Relaxed structures from a DFT study of Nb on Zr's site next to interstitial H in ZrO2 (P21/c)

They can include metastable forms, forms that only their symmetry keeps from distorting, and reference structures, such as a clean host or a free molecule. Many lattices were held, and may come from another functional. Learned potentials proposed many of the starting structures, and made any amorphous part.

A supercell with the defect (1 H, 1 Nb, 48 O and 23 Zr atoms, charge -1, net moment 1 μB), relaxed in r2SCAN:
73
Lattice="-6.0151 5.2249 5.2704 -6.0151 -5.2249 5.2704 3.43 0 10.5114" pbc="T T T"
O -3.554 0.763 3.465
Zr -1.773 -0.225 3.751
Zr -4.668 2.357 4.146
Zr -4.684 -2.849 4.175
O -2.939 -1.768 4.447
O -1.084 1.26 5.137
O -5.78 -1.273 5.381
O -0.62 -1.254 5.388
O -5.764 3.948 5.384
O -3.943 -3.486 6.104
O -3.935 1.736 6.053
Zr -2.191 -2.394 6.361
Zr -5.133 0.218 6.8
Zr 0.031 0.246 6.78
O -3.372 -0.861 7.064
O -1.528 1.389 7.743
O -6.701 -3.891 7.787
O -6.697 1.341 7.79
O -6.171 -1.35 7.998
O -1.048 -1.34 8.008
O -6.233 3.878 8.031
O -4.346 -4.332 8.702
O -9.518 0.87 8.749
O -4.333 0.898 8.687
O 0.793 0.892 8.714
Zr -2.621 -0.208 8.975
Zr 2.525 -0.224 8.996
Nb -7.788 -0.229 9.088
Zr -5.55 -2.818 9.411
Zr -5.531 2.387 9.416
O -8.862 -1.984 9.54
O -3.785 -1.735 9.698
O -3.827 3.524 9.784
O -7.047 1.339 10.412
O -1.959 1.275 10.386
O -6.514 -1.298 10.618
O -1.472 -1.268 10.634
H -8.506 -0.227 10.714
O -4.762 -3.504 11.33
O -4.749 1.714 11.34
O 0.344 1.763 11.357
Zr -8.25 -2.303 11.545
Zr -3.052 -2.396 11.616
Zr -3.057 2.845 11.641
Zr -5.977 0.224 12.035
Zr -0.814 0.207 12.037
Zr -11.142 0.217 12.083
O 0.919 -0.872 12.312
O -4.253 -0.895 12.351
O -4.256 4.344 12.373
O -9.549 -1.018 12.491
O -2.394 -3.894 13.036
O -7.56 1.342 13.033
O -2.397 1.332 13.027
O -1.924 -1.365 13.261
O -7.09 -1.304 13.254
O -1.91 3.876 13.273
O -5.217 0.884 13.957
Zr -8.656 -0.228 14.277
Zr -3.489 -0.23 14.252
Zr -6.42 -2.816 14.674
Zr -6.405 2.388 14.683
O -4.697 -1.713 15
O -4.675 3.484 14.976
O -2.848 -3.957 15.674
O -7.971 1.269 15.677
O -2.847 1.255 15.666
O -7.485 -1.263 15.914
O -5.651 1.74 16.604
Zr -3.929 -2.373 16.917
Zr -3.911 2.822 16.895
Zr -6.815 0.22 17.346
O -5.071 -0.834 17.657

A supercell with the defect (1 H, 1 Nb, 48 O and 23 Zr atoms, charge -1, net moment 1 μB), relaxed in HSE06:
73
Lattice="-6.0151 5.2249 5.2704 -6.0151 -5.2249 5.2704 3.43 0 10.5114" pbc="T T T"
O -3.537 0.786 3.441
Zr -1.774 -0.228 3.749
Zr -4.67 2.352 4.149
Zr -4.681 -2.851 4.178
O -2.952 -1.749 4.468
O -1.071 1.259 5.127
O -5.794 -1.274 5.389
O -0.634 -1.254 5.396
O -5.78 3.947 5.393
O -3.929 1.718 6.042
O -3.938 -3.494 6.089
Zr -2.194 -2.392 6.359
Zr -5.127 0.218 6.807
Zr 0.037 0.25 6.78
O -3.382 -0.879 7.085
O -1.513 1.387 7.736
O -6.691 -3.891 7.779
O -6.679 1.344 7.782
O -6.184 -1.352 8.003
O -1.06 -1.339 8.016
O -6.242 3.881 8.037
O -4.336 -4.315 8.681
O -9.515 0.886 8.734
O -4.321 0.913 8.672
O 0.807 0.914 8.69
Zr -2.622 -0.213 8.975
Zr 2.52 -0.226 8.994
Nb -7.794 -0.23 9.093
Zr -5.549 -2.818 9.412
Zr -5.525 2.385 9.417
O -8.885 -1.967 9.57
O -3.796 -1.718 9.717
O -3.838 3.541 9.796
O -7.031 1.338 10.407
O -1.944 1.275 10.376
O -6.525 -1.306 10.624
O -1.484 -1.269 10.642
H -8.501 -0.21 10.717
O -4.748 -3.524 11.308
O -4.733 1.692 11.317
O 0.359 1.742 11.333
Zr -8.256 -2.301 11.546
Zr -3.055 -2.394 11.613
Zr -3.063 2.845 11.639
Zr -5.974 0.224 12.036
Zr -0.807 0.21 12.037
Zr -11.139 0.221 12.085
O 0.906 -0.896 12.334
O -4.267 -0.917 12.37
O -4.269 4.323 12.391
O -9.55 -1.02 12.493
O -2.384 -3.894 13.027
O -7.545 1.343 13.025
O -2.383 1.33 13.018
O -1.937 -1.364 13.268
O -7.102 -1.301 13.262
O -1.927 3.874 13.282
O -5.204 0.904 13.934
Zr -3.494 -0.234 14.249
Zr -8.661 -0.227 14.276
Zr -6.415 -2.817 14.675
Zr -6.4 2.385 14.685
O -4.71 -1.692 15.02
O -4.689 3.504 14.997
O -2.833 -3.958 15.665
O -7.959 1.27 15.667
O -2.836 1.253 15.658
O -7.501 -1.265 15.922
O -5.639 1.717 16.585
Zr -3.931 -2.368 16.917
Zr -3.915 2.823 16.894
Zr -6.813 0.222 17.351
O -5.087 -0.856 17.677

A supercell with the defect (1 H, 1 Nb, 48 O and 23 Zr atoms, charge -1, net moment 1 μB), relaxed in PBEsol:
73
Lattice="-6.0151 5.2249 5.2704 -6.0151 -5.2249 5.2704 3.43 0 10.5114" pbc="T T T"
O -3.544 0.775 3.456
Zr -1.772 -0.231 3.75
Zr -4.673 2.35 4.148
Zr -4.683 -2.861 4.177
O -2.943 -1.763 4.451
O -1.085 1.264 5.133
O -5.78 -1.276 5.381
O -0.623 -1.252 5.389
O -5.773 3.948 5.386
O -3.932 1.736 6.046
O -3.933 -3.495 6.095
Zr -2.19 -2.384 6.362
Zr -5.139 0.227 6.799
Zr 0.026 0.256 6.78
O -3.379 -0.865 7.068
O -1.524 1.392 7.743
O -6.696 -3.888 7.786
O -6.707 1.336 7.795
O -6.17 -1.343 8.001
O -1.051 -1.339 8.01
O -6.235 3.874 8.031
O -4.34 -4.328 8.695
O -4.331 0.901 8.679
O 0.802 0.901 8.704
O -9.497 0.857 8.763
Zr -2.622 -0.215 8.974
Zr 2.527 -0.232 8.995
Nb -7.779 -0.238 9.084
Zr -5.552 -2.826 9.409
Zr -5.533 2.378 9.415
O -8.878 -1.954 9.545
O -3.787 -1.733 9.704
O -3.83 3.524 9.784
O -7.056 1.334 10.406
O -1.958 1.274 10.384
O -6.508 -1.298 10.609
O -1.475 -1.268 10.636
H -8.479 -0.237 10.744
O -4.756 -3.51 11.321
O -4.75 1.709 11.331
O 0.349 1.758 11.346
Zr -8.252 -2.286 11.539
Zr -3.049 -2.389 11.616
Zr -3.058 2.851 11.64
Zr -5.985 0.229 12.035
Zr -0.815 0.214 12.037
Zr -11.147 0.224 12.081
O 0.914 -0.876 12.319
O -4.262 -0.902 12.357
O -4.262 4.339 12.378
O -9.554 -1.012 12.489
O -2.379 -3.894 13.036
O -7.557 1.346 13.033
O -2.396 1.333 13.025
O -1.927 -1.366 13.262
O -7.095 -1.302 13.252
O -1.914 3.874 13.273
O -5.212 0.89 13.949
Zr -8.656 -0.232 14.276
Zr -3.488 -0.239 14.25
Zr -6.423 -2.824 14.673
Zr -6.407 2.38 14.685
O -4.705 -1.705 15.009
O -4.682 3.489 14.984
O -2.848 -3.957 15.674
O -7.967 1.266 15.677
O -2.847 1.253 15.666
O -7.488 -1.263 15.916
O -5.646 1.732 16.603
Zr -3.925 -2.368 16.915
Zr -3.91 2.829 16.897
Zr -6.816 0.221 17.348
O -5.071 -0.838 17.67

A supercell with the defect (1 H, 1 Nb, 48 O and 23 Zr atoms, charge -1, net moment 1 μB), relaxed in RPBE:
73
Lattice="-6.0151 5.2249 5.2704 -6.0151 -5.2249 5.2704 3.43 0 10.5114" pbc="T T T"
O -3.572 0.738 3.49
Zr -1.774 -0.226 3.752
Zr -4.673 2.357 4.145
Zr -4.686 -2.857 4.175
O -2.922 -1.795 4.42
O -1.095 1.261 5.141
O -5.765 -1.272 5.376
O -0.609 -1.251 5.383
O -5.753 3.951 5.379
O -3.95 -3.475 6.125
O -3.943 1.758 6.065
Zr -2.189 -2.392 6.361
Zr -5.134 0.224 6.798
Zr 0.026 0.252 6.782
O -3.357 -0.838 7.035
O -1.539 1.396 7.747
O -6.711 -3.887 7.793
O -6.713 1.341 7.797
O -6.155 -1.349 7.992
O -1.035 -1.344 8.002
O -6.226 3.873 8.028
O -4.36 -4.354 8.728
O -4.343 0.88 8.707
O 0.774 0.867 8.743
O -9.524 0.84 8.778
Zr -2.614 -0.209 8.972
Zr 2.525 -0.226 8.998
Nb -7.78 -0.236 9.082
Zr -5.55 -2.822 9.408
Zr -5.536 2.383 9.418
O -8.85 -1.994 9.504
O -3.767 -1.757 9.671
O -3.815 3.502 9.767
O -7.063 1.329 10.414
O -1.974 1.274 10.392
O -6.494 -1.29 10.607
O -1.459 -1.261 10.626
H -8.497 -0.262 10.724
O -4.775 -3.479 11.355
O -4.77 1.742 11.37
O 0.325 1.792 11.384
Zr -8.249 -2.286 11.531
Zr -3.047 -2.391 11.615
Zr -3.056 2.85 11.643
Zr -5.98 0.227 12.038
Zr -0.817 0.212 12.036
Zr -11.149 0.218 12.085
O -4.236 -0.869 12.326
O 0.937 -0.839 12.283
O -4.243 4.37 12.351
O -9.549 -1.01 12.485
O -2.403 -3.89 13.043
O -7.574 1.343 13.039
O -2.411 1.337 13.034
O -7.08 -1.306 13.245
O -1.911 -1.37 13.253
O -1.899 3.875 13.267
O -5.233 0.857 13.987
Zr -8.652 -0.232 14.279
Zr -3.484 -0.234 14.252
Zr -6.426 -2.817 14.672
Zr -6.408 2.385 14.684
O -4.681 -1.74 14.973
O -4.659 3.456 14.95
O -2.863 -3.959 15.681
O -7.982 1.266 15.685
O -2.86 1.253 15.673
O -7.472 -1.257 15.908
O -5.67 1.769 16.635
Zr -3.928 -2.372 16.915
Zr -3.91 2.824 16.897
Zr -6.819 0.223 17.347
O -5.053 -0.806 17.629
